Relaxed structures: Pbca ZnSb(100) on F-43m GaAs(100)

1 cell of ZnSb(100) on 4 of GaAs(100), with [001] along [01-1]; the film is strained by +3.9% and −1.3% in the plane and −0.7% along its normal. The learned potential PET-MAD placed the film on the substrate, for up to three pairs of terminations. DFT then relaxed up to 6 Å on each side of the interface, with the rest of the substrate held and the rest of the film rigid, and the same atoms of each slab alone.

The interface (32 As, 32 Ga, 32 Sb and 32 Zn atoms), relaxed in r2SCAN+rVV10:
128
Lattice="0 7.9899 0 -7.9899 0 0 0 0 60.48" pbc="T T F"
As -3.993 1.977 6.584
As -7.988 5.972 6.584
Ga -5.493 1.994 8.369
Ga -2.501 1.994 8.376
Ga -6.496 5.989 8.376
Ga -1.498 5.989 8.369
As -5.992 3.991 9.697
As -1.999 3.994 9.695
As -5.993 7.989 9.695
As -1.997 7.986 9.697
Ga 0 0.022 11.129
Ga -3.995 4.017 11.129
Ga -0.001 3.974 11.128
Ga -3.996 7.969 11.128
As -3.995 1.998 12.543
As 0 1.998 12.543
As -3.995 5.992 12.543
As 0 5.992 12.543
Ga -5.992 1.998 13.956
Ga -1.998 1.998 13.956
Ga -5.992 5.992 13.956
Ga -1.998 5.992 13.956
As -5.992 0 15.368
As -1.998 0 15.368
As -5.992 3.995 15.368
As -1.998 3.995 15.368
Ga -3.995 0 16.781
Ga 0 0 16.781
Ga -3.995 3.995 16.781
Ga 0 3.995 16.781
As -3.995 1.998 18.193
As 0 1.998 18.193
As -3.995 5.992 18.193
As 0 5.992 18.193
Ga -5.992 1.998 19.605
Ga -1.998 1.998 19.605
Ga -5.992 5.992 19.605
Ga -1.998 5.992 19.605
As -5.992 0 21.018
As -1.998 0 21.018
As -5.992 3.995 21.018
As -1.998 3.995 21.018
Ga -3.995 0 22.43
Ga 0 0 22.43
Ga -3.995 3.995 22.43
Ga 0 3.995 22.43
As -3.98 2.008 23.847
As -0.019 1.995 23.828
As -3.936 5.988 23.854
As -0.025 5.987 23.854
Ga -6.007 2.018 25.211
Ga -5.969 5.979 25.184
Ga -1.988 1.99 25.284
Ga -1.98 5.989 25.371
As -6.007 7.984 26.545
As -6.037 4.01 26.624
As -1.977 0.044 26.776
As -1.899 3.936 26.781
Ga -4.018 4.076 27.97
Ga -4.094 7.922 28.032
Ga -7.874 0.044 28.105
Ga -7.881 4.127 28.272
As -7.414 2.037 29.471
As -4.188 5.939 29.45
Sb -4.762 1.883 29.808
Sb -0.01 6.197 29.906
Zn -2.342 6.377 30.983
Zn -4.236 4.092 31.283
Zn -5.87 6.228 31.379
Zn -0.377 1.973 31.667
Sb -4.154 0.168 32.188
Sb -1.854 4.034 32.359
Sb -5.832 4.274 33.435
Sb -0.214 0.19 33.526
Zn -3.76 2.451 33.701
Zn -1.887 6.166 34.052
Zn -5.764 0.258 34.576
Zn -0.249 4.106 34.667
Sb -4.356 6.005 35.133
Sb -1.607 1.904 35.282
Sb -5.637 1.998 36.571
Sb -0.315 5.992 36.571
Zn -1.844 0.108 37.218
Zn -4.107 4.104 37.217
Zn -0.113 2.115 37.662
Zn -5.838 6.111 37.661
Sb -4.31 0.226 38.31
Sb -1.641 4.22 38.31
Sb -0.316 0.226 39.647
Sb -5.637 4.222 39.645
Zn -4.107 2.117 40.294
Zn -1.844 6.11 40.293
Zn -5.838 0.109 40.738
Zn -0.114 4.103 40.738
Sb -1.641 1.998 41.386
Sb -4.311 5.994 41.384
Sb -5.637 1.998 42.722
Sb -0.315 5.992 42.722
Zn -1.844 0.108 43.369
Zn -4.107 4.104 43.368
Zn -0.113 2.115 43.813
Zn -5.838 6.111 43.812
Sb -4.31 0.226 44.461
Sb -1.641 4.22 44.461
Sb -0.316 0.226 45.798
Sb -5.637 4.222 45.797
Zn -4.107 2.117 46.445
Zn -1.844 6.11 46.444
Zn -5.838 0.109 46.889
Zn -0.114 4.103 46.889
Sb -1.641 1.998 47.537
Sb -4.311 5.994 47.535
Sb -5.637 1.998 48.873
Sb -0.315 5.992 48.873
Zn -1.839 0.088 49.541
Zn -4.112 4.085 49.536
Zn -0.117 2.092 49.938
Zn -5.837 6.084 49.935
Sb -4.299 0.272 50.634
Sb -1.656 4.273 50.638
Sb -5.527 4.253 52.049
Sb -0.431 0.265 52.056
Zn -3.683 2.304 52.323
Zn -2.267 6.3 52.339
Zn -7.985 3.464 52.626
Zn -5.959 7.456 52.628
Sb -1.648 2.003 53.962
Sb -4.308 5.979 53.965

The strained slab of Pbca ZnSb(100) alone (32 Sb and 32 Zn atoms), relaxed in r2SCAN+rVV10:
64
Lattice="0 7.9899 0 -7.9899 0 0 0 0 38.4" pbc="T T F"
Sb -5.543 2.045 7.291
Sb -0.259 6.037 7.29
Zn -3.923 3.529 8.643
Zn -1.877 7.526 8.642
Zn -7.581 2.298 8.943
Zn -6.208 6.293 8.939
Sb -4.355 0.272 9.185
Sb -1.447 4.266 9.187
Sb -0.226 0.292 10.664
Sb -5.575 4.288 10.663
Zn -4.045 2.077 11.28
Zn -1.756 6.071 11.28
Zn -5.737 0.083 11.713
Zn -0.063 4.077 11.713
Sb -1.588 2.008 12.409
Sb -4.213 6.004 12.409
Sb -5.563 1.994 13.701
Sb -0.241 5.988 13.7
Zn -1.77 0.104 14.347
Zn -4.033 4.1 14.346
Zn -0.039 2.111 14.791
Zn -5.764 6.107 14.791
Sb -4.236 0.222 15.439
Sb -1.567 4.216 15.439
Sb -0.242 0.222 16.776
Sb -5.563 4.218 16.775
Zn -4.033 2.112 17.423
Zn -1.77 6.106 17.423
Zn -5.764 0.105 17.867
Zn -0.04 4.099 17.868
Sb -1.567 1.994 18.515
Sb -4.236 5.99 18.514
Sb -5.563 1.994 19.852
Sb -0.241 5.988 19.851
Zn -1.77 0.104 20.498
Zn -4.033 4.1 20.497
Zn -0.039 2.111 20.942
Zn -5.764 6.107 20.942
Sb -4.236 0.222 21.59
Sb -1.567 4.216 21.59
Sb -0.242 0.222 22.927
Sb -5.563 4.218 22.926
Zn -4.033 2.112 23.574
Zn -1.77 6.106 23.574
Zn -5.764 0.105 24.018
Zn -0.04 4.099 24.019
Sb -1.567 1.994 24.666
Sb -4.236 5.99 24.665
Sb -5.563 1.994 26.003
Sb -0.241 5.988 26.003
Zn -1.765 0.084 26.67
Zn -4.037 4.081 26.665
Zn -0.043 2.088 27.067
Zn -5.763 6.08 27.064
Sb -4.225 0.268 27.763
Sb -1.582 4.269 27.767
Sb -0.357 0.261 29.186
Sb -5.453 4.249 29.179
Zn -3.609 2.3 29.452
Zn -2.192 6.296 29.468
Zn -7.911 3.46 29.755
Zn -5.884 7.452 29.757
Sb -1.574 1.999 31.091
Sb -4.233 5.975 31.095

The interface (32 As, 32 Ga, 32 Sb and 32 Zn atoms), relaxed in r2SCAN+rVV10:
128
Lattice="0 7.9899 0 -7.9899 0 0 0 0 60.48" pbc="T T F"
Ga 0.001 -0.001 7.369
Ga -3.994 3.994 7.369
As -3.998 1.708 7.464
As -0.006 2.286 7.464
As -0.003 5.703 7.464
As -4.001 6.281 7.464
Ga -5.996 1.995 8.972
Ga -2.002 1.996 8.971
Ga -5.997 5.991 8.971
Ga -2.001 5.99 8.972
As -5.991 3.991 10.418
As -2 3.992 10.419
As -5.995 7.987 10.419
As -1.996 7.986 10.418
Ga -3.995 0 11.827
Ga 0 0 11.827
Ga -3.995 3.995 11.827
Ga 0 3.995 11.827
As -3.995 1.998 13.239
As 0 1.998 13.239
As -3.995 5.992 13.239
As 0 5.992 13.239
Ga -5.992 1.998 14.651
Ga -1.998 1.998 14.651
Ga -5.992 5.992 14.651
Ga -1.998 5.992 14.651
As -5.992 0 16.064
As -1.998 0 16.064
As -5.992 3.995 16.064
As -1.998 3.995 16.064
Ga -3.995 0 17.476
Ga 0 0 17.476
Ga -3.995 3.995 17.476
Ga 0 3.995 17.476
As -3.995 1.998 18.889
As 0 1.998 18.889
As -3.995 5.992 18.889
As 0 5.992 18.889
Ga -5.992 1.998 20.301
Ga -1.998 1.998 20.301
Ga -5.992 5.992 20.301
Ga -1.998 5.992 20.301
As -5.992 0 21.714
As -1.998 0 21.714
As -5.992 3.995 21.714
As -1.998 3.995 21.714
Ga -7.978 3.988 23.14
Ga -3.997 4.012 23.103
Ga -3.989 7.956 23.113
Ga -7.984 7.984 23.156
As -3.993 1.996 24.447
As -7.955 2.004 24.576
As -7.934 5.969 24.592
As -3.948 5.972 24.553
Ga -5.895 1.951 25.944
Ga -2.051 2.014 25.875
Ga -5.907 6.003 26.014
Ga -1.957 6.011 25.997
As -1.977 0.086 27.302
As -5.91 0.013 27.425
As -5.887 3.921 27.391
As -1.883 3.945 27.391
Zn -7.975 7.809 28.618
Ga -3.892 7.644 28.726
Ga -7.845 3.457 28.822
Sb -3.845 3.954 29.221
Sb -0.422 5.734 30.191
Zn -7.607 1.891 30.68
Zn -2.209 7.645 30.704
Zn -4.32 6.23 30.755
Sb -2.478 2.177 31.329
Sb -6.6 7.41 31.505
Sb -6.467 3.338 32.656
Sb -2.642 6.029 32.853
Zn -4.427 1.813 33.31
Zn -0.505 7.587 33.515
Zn -2.431 3.529 33.844
Zn -6.434 5.83 33.811
Sb -0.262 2.101 34.45
Sb -4.371 7.411 34.572
Sb -4.306 3.368 35.824
Sb -0.31 6.036 35.824
Zn -6.411 1.838 36.47
Zn -2.415 7.565 36.471
Zn -0.428 3.569 36.914
Zn -4.423 5.834 36.915
Sb -2.534 2.041 37.563
Sb -6.527 7.362 37.563
Sb -6.529 3.368 38.899
Sb -2.534 6.037 38.9
Zn -4.424 1.839 39.547
Zn -0.428 7.565 39.547
Zn -2.417 3.569 39.991
Zn -6.411 5.835 39.991
Sb -0.312 2.042 40.638
Sb -4.306 7.362 40.639
Sb -4.306 3.368 41.976
Sb -0.31 6.036 41.975
Zn -6.411 1.838 42.621
Zn -2.415 7.565 42.622
Zn -0.428 3.569 43.066
Zn -4.423 5.834 43.066
Sb -2.534 2.041 43.714
Sb -6.527 7.362 43.714
Sb -6.529 3.368 45.05
Sb -2.534 6.037 45.051
Zn -4.424 1.839 45.698
Zn -0.428 7.565 45.697
Zn -2.417 3.569 46.142
Zn -6.411 5.835 46.142
Sb -0.312 2.042 46.789
Sb -4.306 7.362 46.79
Sb -4.306 3.368 48.127
Sb -0.31 6.036 48.126
Zn -6.392 1.843 48.789
Zn -2.395 7.56 48.794
Zn -0.402 3.568 49.188
Zn -4.4 5.838 49.191
Sb -2.58 2.03 49.887
Sb -6.581 7.377 49.891
Sb -6.56 3.258 51.303
Sb -2.573 6.152 51.309
Zn -4.611 1.414 51.576
Zn -0.618 7.988 51.592
Zn -1.774 3.69 51.881
Zn -5.772 5.716 51.879
Sb -0.297 2.039 53.219
Sb -4.311 7.369 53.215
